Relaxed structures from a DFT study of La in place of Hf at the head-to-tail 90° domain wall on (011) in polar orthorhombic (Pca21) Hf0.5Zr0.5O2

They can include metastable forms and reference structures, such as a clean host or a free molecule. Learned potentials proposed many of the starting structures, and made any amorphous part.

The defect with the wall at one place (Hf43LaO176Zr44, charge -1), relaxed in r2SCAN+rVV10:
264
Lattice="7.1427 5.2514 0 0 10.5027 0 3.5713 -0.0123 39.4817" pbc="T T T"
O 1.462 3.397 0.314
O 1.462 8.648 0.314
O 4.919 3.738 0.787
O 1.551 6.091 0.805
O 4.919 8.99 0.786
O 1.551 11.343 0.805
Zr 3.202 2.499 0.94
Zr 3.202 7.75 0.94
Zr 6.738 7.967 0.866
Zr 6.738 13.218 0.866
O 5.066 6.368 0.999
O 5.066 11.619 0.999
O 6.826 9.719 2.176
O 6.826 14.97 2.176
O 2.986 4.111 2.502
O 2.986 9.363 2.502
Hf 4.876 5.068 2.63
O 7.189 7.114 2.636
Hf 4.876 10.319 2.63
O 7.189 12.366 2.636
Hf 1.352 5.424 2.775
O 3.202 6.702 2.751
Hf 1.352 10.676 2.775
O 3.202 11.954 2.751
O 4.985 8.586 3.87
O 4.985 13.838 3.87
Zr 3.03 2.787 4.427
O 1.181 3.83 4.355
O 5.43 5.957 4.363
Zr 3.031 8.038 4.427
O 1.182 9.081 4.355
O 5.43 11.208 4.362
O 1.443 1.202 4.626
O 1.444 6.454 4.626
Zr 6.689 7.72 4.572
Zr 6.689 12.972 4.572
O 3.208 4.55 5.662
O 3.208 9.801 5.662
O 3.713 7.179 6.138
O 6.499 9.305 6.134
O 3.712 12.43 6.138
O 6.499 14.556 6.134
Hf 1.224 5.081 6.213
Hf 1.224 10.332 6.213
Hf 4.904 5.419 6.346
Hf 4.904 10.671 6.345
O 6.772 6.649 6.41
O 6.773 11.901 6.41
O 1.41 3.323 7.4
O 1.41 8.574 7.4
O 4.707 3.856 7.922
O 1.903 5.943 7.915
O 4.706 9.108 7.922
O 1.903 11.195 7.914
Zr 6.564 8.046 8.011
Zr 6.565 13.297 8.011
Zr 3.105 2.464 8.127
Zr 3.105 7.715 8.127
O 4.98 6.468 8.203
O 4.981 11.72 8.202
O 6.767 4.567 9.207
O 6.767 9.819 9.207
O 2.904 4.041 9.698
O 7.293 7.185 9.698
O 2.904 9.293 9.698
O 7.293 12.437 9.7
Hf 4.767 5.085 9.783
Hf 4.767 10.338 9.781
Hf 1.325 5.42 9.913
Hf 1.325 10.672 9.912
O 3.183 6.646 9.982
O 3.185 11.896 9.98
O 4.974 3.317 10.946
O 4.973 8.571 10.944
O 1.115 3.861 11.481
O 5.466 5.943 11.475
O 1.119 9.116 11.483
O 5.466 11.195 11.477
Zr 2.977 2.794 11.578
Zr 2.977 8.046 11.578
Zr 6.662 7.714 11.691
Zr 6.667 12.969 11.695
O 1.396 1.221 11.768
O 1.394 6.471 11.77
O 3.185 4.571 12.752
O 3.189 9.826 12.757
O 3.709 1.937 13.265
O 6.462 4.044 13.258
O 3.714 7.189 13.259
O 6.457 9.288 13.26
Hf 8.324 10.334 13.344
Hf 8.33 15.595 13.35
Hf 4.879 5.42 13.483
O 6.742 6.638 13.542
Hf 4.883 10.678 13.476
O 6.741 11.893 13.547
O 1.392 3.309 14.497
O 1.395 8.576 14.488
O 4.67 3.865 15.043
O 1.898 5.93 15.026
O 1.884 0.69 15.052
Zr 6.541 8.033 15.134
O 4.673 9.107 15.05
Zr 6.543 13.307 15.137
Zr 3.078 2.469 15.278
O 4.95 6.479 15.333
Zr 3.066 7.708 15.266
O 4.948 11.735 15.337
O 6.723 4.575 16.33
O 6.738 9.798 16.323
O 2.879 4.049 16.813
O 7.243 7.187 16.838
O 2.887 9.277 16.846
O 7.352 12.471 16.776
Hf 4.731 5.098 16.924
Hf 4.74 10.336 16.882
O 3.139 1.387 17.145
Hf 8.427 5.415 17.069
O 3.159 6.644 17.107
Hf 8.433 10.672 17.051
O 4.9 3.378 18.156
O 4.903 8.719 18.319
O 5.549 11.307 18.414
O 5.37 6.005 18.61
O 8.277 9.125 18.59
O 8.208 14.369 18.552
Zr 2.927 2.789 18.743
Zr 2.898 8.017 18.737
Zr 6.644 13.007 18.817
O 8.458 6.446 18.935
Zr 6.644 7.732 18.858
O 8.527 11.71 18.911
O 3.137 4.507 20.107
O 2.865 9.565 20.162
O 6.453 4.051 20.363
O 3.417 1.943 20.489
O 3.606 7.126 20.458
O 6.723 9.152 20.484
Hf 8.196 5.092 20.578
Hf 8.348 10.385 20.577
La 4.845 10.503 20.574
Hf 4.863 5.399 20.662
O 6.601 6.655 20.671
O 6.775 11.971 20.672
O 8.571 8.763 22.015
O 8.434 13.967 21.969
O 4.975 3.767 22.3
O 8.456 6.143 22.316
O 8.7 11.389 22.309
Zr 6.8 7.797 22.418
Zr 3.137 7.866 22.428
Zr 6.665 13.059 22.442
Zr 3.219 2.659 22.469
O 4.832 6.303 22.516
O 5.017 8.861 22.461
O 4.885 11.698 22.666
O 3.102 9.667 23.737
O 3.155 4.375 23.875
O 6.902 4.161 24.07
O 6.952 9.409 24.08
O 2.752 1.799 24.23
Hf 5.047 5.111 24.191
O 2.88 7.037 24.245
Hf 5.038 10.281 24.162
O 6.891 12.021 24.229
Hf 8.57 5.404 24.292
O 6.757 6.753 24.256
Hf 8.621 10.656 24.297
O 4.988 3.333 25.467
O 4.968 8.605 25.512
O 8.749 9.039 25.944
O 4.597 11.225 25.915
O 8.763 14.295 25.905
O 4.609 5.975 25.967
Zr 6.914 8.01 25.968
Zr 6.923 13.259 25.953
Zr 3.271 2.472 26.103
Zr 3.271 7.707 26.149
O 8.482 6.403 26.17
O 8.525 11.656 26.173
O 6.763 4.498 27.28
O 6.762 9.758 27.286
O 3.461 4.055 27.707
O 6.293 7.148 27.727
O 3.447 9.31 27.715
O 6.293 12.396 27.707
Hf 8.727 5.072 27.758
Hf 8.735 10.314 27.765
O 3.188 1.407 27.942
Hf 5.076 5.4 27.91
Hf 5.065 10.656 27.876
O 3.19 6.646 27.98
O 8.572 8.577 29.017
O 8.568 13.827 29.01
O 5.25 3.825 29.51
O 8.101 5.939 29.492
O 5.248 9.08 29.506
O 8.093 11.187 29.495
Zr 3.403 2.771 29.557
Zr 3.402 8.03 29.571
Zr 6.866 7.709 29.674
Zr 6.867 12.954 29.664
O 4.987 6.442 29.772
O 4.981 11.688 29.75
O 3.213 4.531 30.824
O 3.211 9.784 30.828
O 7.058 4.042 31.285
Hf 5.203 5.076 31.343
O 9.855 7.159 31.28
O 7.055 9.295 31.287
Hf 5.203 10.333 31.334
O 9.849 12.412 31.284
Hf 8.65 5.407 31.466
O 6.791 6.649 31.542
Hf 8.652 10.656 31.463
O 6.784 11.901 31.537
O 5.016 3.331 32.576
O 5.015 8.583 32.571
O 4.543 5.943 33.059
Zr 6.997 8.024 33.134
O 8.838 9.085 33.069
O 4.544 11.194 33.057
Zr 6.998 13.273 33.132
O 8.838 14.337 33.07
Zr 3.315 2.462 33.246
Zr 3.315 7.714 33.247
O 8.578 6.444 33.337
O 8.576 11.694 33.335
O 6.808 4.508 34.442
O 6.808 9.759 34.443
O 3.49 4.047 34.843
O 6.302 7.146 34.844
O 3.491 9.298 34.843
O 6.304 12.397 34.843
Hf 8.799 5.088 34.916
Hf 8.799 10.34 34.915
Hf 5.09 5.393 35.042
Hf 5.09 10.646 35.041
O 3.255 1.407 35.103
O 3.254 6.659 35.103
O 8.628 8.616 36.185
O 8.629 13.867 36.186
O 5.2 3.803 36.643
O 8.222 5.999 36.622
O 5.2 9.055 36.644
O 8.222 11.25 36.623
Zr 3.419 2.731 36.732
Zr 3.419 7.982 36.732
Zr 6.893 7.755 36.8
Zr 6.893 13.005 36.8
O 5.027 6.404 36.907
O 5.027 11.656 36.907
O 10.373 9.661 38.228
O 10.373 14.913 38.228
O 7.022 4.111 38.301
O 7.022 9.362 38.301
Hf 5.241 5.091 38.523
O 9.99 7.057 38.456
Hf 5.241 10.343 38.522
O 9.991 12.308 38.456
Hf 8.638 5.385 38.623
O 6.907 6.722 38.608
Hf 8.638 10.636 38.623
O 6.907 11.973 38.608

The defect with the wall at one place (Hf43LaO176Zr44, charge -1), relaxed in r2SCAN+rVV10:
264
Lattice="7.1427 5.2514 0 0 10.5027 0 3.5713 -0.0123 39.4817" pbc="T T T"
O 1.449 3.398 0.311
O 1.449 8.649 0.311
O 4.905 3.739 0.782
O 1.538 6.092 0.801
O 4.905 8.991 0.782
O 1.537 11.344 0.801
Zr 3.189 2.499 0.937
Zr 3.188 7.751 0.937
Zr 6.724 7.968 0.861
Zr 6.724 13.219 0.861
O 5.052 6.369 0.995
O 5.052 11.62 0.995
O 6.812 9.719 2.172
O 6.812 14.971 2.172
O 2.972 4.112 2.498
O 2.972 9.364 2.498
Hf 4.862 5.069 2.626
O 7.176 7.115 2.632
Hf 4.862 10.32 2.626
O 7.176 12.366 2.632
O 3.188 6.703 2.747
O 3.188 11.954 2.747
Hf 1.338 5.425 2.771
Hf 1.338 10.676 2.771
O 4.971 8.587 3.866
O 4.971 13.838 3.866
Zr 3.017 2.788 4.423
O 1.168 3.831 4.35
O 5.416 5.957 4.358
Zr 3.017 8.039 4.423
O 1.168 9.082 4.35
O 5.417 11.209 4.358
O 1.43 1.203 4.622
O 1.43 6.454 4.622
Zr 6.675 7.721 4.568
Zr 6.675 12.972 4.568
O 3.195 4.55 5.657
O 3.195 9.802 5.657
O 3.699 7.179 6.134
O 6.486 9.305 6.129
O 3.699 12.431 6.133
O 6.486 14.557 6.129
Hf 1.21 5.081 6.208
Hf 1.21 10.333 6.208
Hf 4.891 5.42 6.341
Hf 4.891 10.671 6.34
O 6.759 6.65 6.405
O 6.759 11.901 6.405
O 1.397 3.323 7.394
O 1.397 8.575 7.394
O 4.693 3.857 7.916
O 1.89 5.944 7.91
O 4.693 9.109 7.916
O 1.891 11.195 7.909
Zr 6.551 8.047 8.005
Zr 6.551 13.298 8.006
Zr 3.092 2.465 8.121
Zr 3.092 7.716 8.122
O 4.967 6.469 8.198
O 4.968 11.72 8.197
O 6.754 4.568 9.201
O 6.754 9.82 9.201
O 2.891 4.041 9.693
O 7.281 7.186 9.692
O 2.891 9.293 9.692
O 7.282 12.438 9.694
Hf 4.754 5.085 9.777
Hf 4.753 10.338 9.775
Hf 1.312 5.422 9.907
Hf 1.312 10.673 9.907
O 3.17 6.646 9.976
O 3.172 11.897 9.975
O 4.962 3.317 10.939
O 4.96 8.57 10.937
O 1.101 3.863 11.475
O 5.454 5.943 11.469
O 1.105 9.117 11.477
O 5.455 11.195 11.471
Zr 2.964 2.795 11.571
Zr 2.964 8.047 11.572
Zr 6.649 7.713 11.685
Zr 6.654 12.969 11.689
O 1.384 1.222 11.763
O 1.382 6.472 11.765
O 3.173 4.573 12.745
O 3.177 9.828 12.749
O 3.7 1.939 13.257
O 6.447 4.042 13.251
O 3.704 7.191 13.252
O 6.442 9.286 13.253
Hf 8.31 10.333 13.337
Hf 8.316 15.594 13.344
Hf 4.867 5.421 13.476
O 6.73 6.637 13.536
Hf 4.871 10.679 13.468
O 6.73 11.892 13.54
O 1.381 3.306 14.485
O 1.385 8.572 14.473
O 1.876 0.689 15.044
O 4.654 3.868 15.039
O 1.89 5.928 15.019
O 4.654 9.11 15.045
Zr 6.527 8.036 15.126
Zr 6.53 13.309 15.13
Zr 3.067 2.467 15.266
O 4.938 6.481 15.326
Zr 3.053 7.705 15.257
O 4.938 11.736 15.328
O 6.716 4.59 16.297
O 6.731 9.811 16.29
O 2.861 4.045 16.808
O 7.236 7.195 16.83
O 2.857 9.273 16.841
O 7.349 12.481 16.77
Hf 4.722 5.095 16.916
Hf 4.726 10.332 16.871
Hf 8.416 10.677 17.039
O 3.137 1.382 17.135
Hf 8.41 5.423 17.061
O 3.156 6.637 17.102
O 4.908 3.364 18.125
O 4.902 8.693 18.261
O 5.571 11.283 18.402
O 5.398 5.977 18.611
O 8.234 9.136 18.583
O 8.142 14.386 18.551
Zr 2.911 2.807 18.716
Zr 2.88 8.032 18.712
Zr 6.633 12.991 18.821
O 8.454 6.468 18.923
Zr 6.63 7.72 18.855
O 8.515 11.731 18.899
O 3.118 4.572 19.968
O 2.864 9.65 20.011
O 6.41 4.03 20.434
O 3.649 7.188 20.438
O 3.458 2.005 20.465
O 6.67 9.15 20.474
Hf 8.331 10.375 20.536
Hf 8.199 5.087 20.553
Hf 4.83 5.409 20.647
La 4.826 10.529 20.562
O 6.636 6.636 20.691
O 6.803 11.958 20.697
O 8.434 13.915 21.878
O 8.514 8.743 22.002
O 4.731 3.826 22.245
O 8.929 11.276 22.247
O 8.71 6.084 22.263
Zr 3.067 7.772 22.429
Zr 6.637 7.896 22.376
O 4.868 8.921 22.426
Zr 6.515 13.222 22.364
Zr 3.083 2.526 22.47
O 4.909 6.353 22.503
O 4.946 11.739 22.663
O 6.719 4.364 23.895
O 2.947 9.423 23.867
O 3.002 4.126 24.034
O 6.763 9.618 24.003
O 7.164 12.299 24.085
Hf 4.764 5.125 24.167
O 3.073 6.767 24.246
O 6.985 6.978 24.159
Hf 4.764 10.317 24.162
Hf 8.498 10.63 24.238
O 2.978 1.49 24.259
Hf 8.455 5.374 24.268
O 4.955 3.391 25.475
O 4.901 8.657 25.523
O 4.841 11.341 25.919
O 8.638 14.23 25.899
Zr 3.203 2.505 26.039
O 4.799 6.07 25.96
Zr 6.798 7.975 25.989
O 8.622 8.964 25.953
Zr 6.815 13.197 25.959
O 8.447 6.348 26.131
Zr 3.194 7.713 26.089
O 8.49 11.586 26.116
O 6.723 4.444 27.323
O 6.718 9.707 27.345
O 3.412 4.101 27.66
Hf 8.665 5.067 27.748
O 3.397 9.352 27.668
O 6.344 7.104 27.767
Hf 8.67 10.309 27.756
O 6.37 12.348 27.753
O 3.192 1.451 27.866
Hf 5.052 5.401 27.901
O 3.18 6.686 27.907
Hf 5.04 10.666 27.875
O 8.56 8.586 29.035
O 8.557 13.839 29.032
Zr 3.369 2.767 29.539
O 5.213 3.808 29.501
O 8.127 5.955 29.495
O 5.209 9.063 29.503
O 8.123 11.2 29.503
Zr 3.369 8.027 29.554
Zr 6.849 7.716 29.685
O 4.952 11.681 29.739
Zr 6.855 12.96 29.677
O 4.955 6.432 29.758
O 3.198 4.519 30.832
O 3.196 9.774 30.836
O 7.035 4.052 31.28
Hf 5.176 5.074 31.337
O 9.855 7.156 31.276
O 7.034 9.304 31.281
Hf 5.177 10.33 31.331
O 9.85 12.408 31.281
Hf 8.639 5.407 31.462
O 6.773 6.652 31.533
Hf 8.642 10.655 31.462
O 6.767 11.903 31.532
O 5.004 3.334 32.581
O 5.003 8.587 32.577
O 4.533 5.945 33.056
Zr 6.979 8.024 33.133
O 8.819 9.082 33.067
O 4.532 11.195 33.055
Zr 6.981 13.275 33.131
O 8.819 14.334 33.067
Zr 3.3 2.464 33.24
Zr 3.301 7.717 33.243
O 8.563 6.443 33.33
O 8.562 11.694 33.331
O 6.794 4.507 34.443
O 6.794 9.758 34.444
O 3.474 4.05 34.84
O 6.292 7.144 34.842
O 3.474 9.301 34.84
O 6.293 12.395 34.841
Hf 8.783 5.09 34.912
Hf 8.783 10.341 34.913
Hf 5.075 5.393 35.038
Hf 5.075 10.646 35.037
O 3.24 1.41 35.097
O 3.24 6.661 35.098
O 8.614 8.618 36.184
O 8.614 13.869 36.184
O 5.184 3.803 36.639
O 8.21 6.001 36.62
O 5.184 9.054 36.64
O 8.211 11.253 36.62
Zr 3.403 2.73 36.728
Zr 3.403 7.982 36.729
Zr 6.878 7.756 36.797
Zr 6.878 13.007 36.797
O 5.013 6.404 36.903
O 5.013 11.655 36.902
O 10.359 9.661 38.226
O 10.359 14.912 38.226
O 7.007 4.113 38.297
O 7.007 9.364 38.297
Hf 5.226 5.092 38.519
O 9.978 7.057 38.453
Hf 5.226 10.343 38.519
O 9.978 12.308 38.453
Hf 8.624 5.385 38.62
O 6.894 6.723 38.605
Hf 8.624 10.637 38.62
O 6.893 11.975 38.604
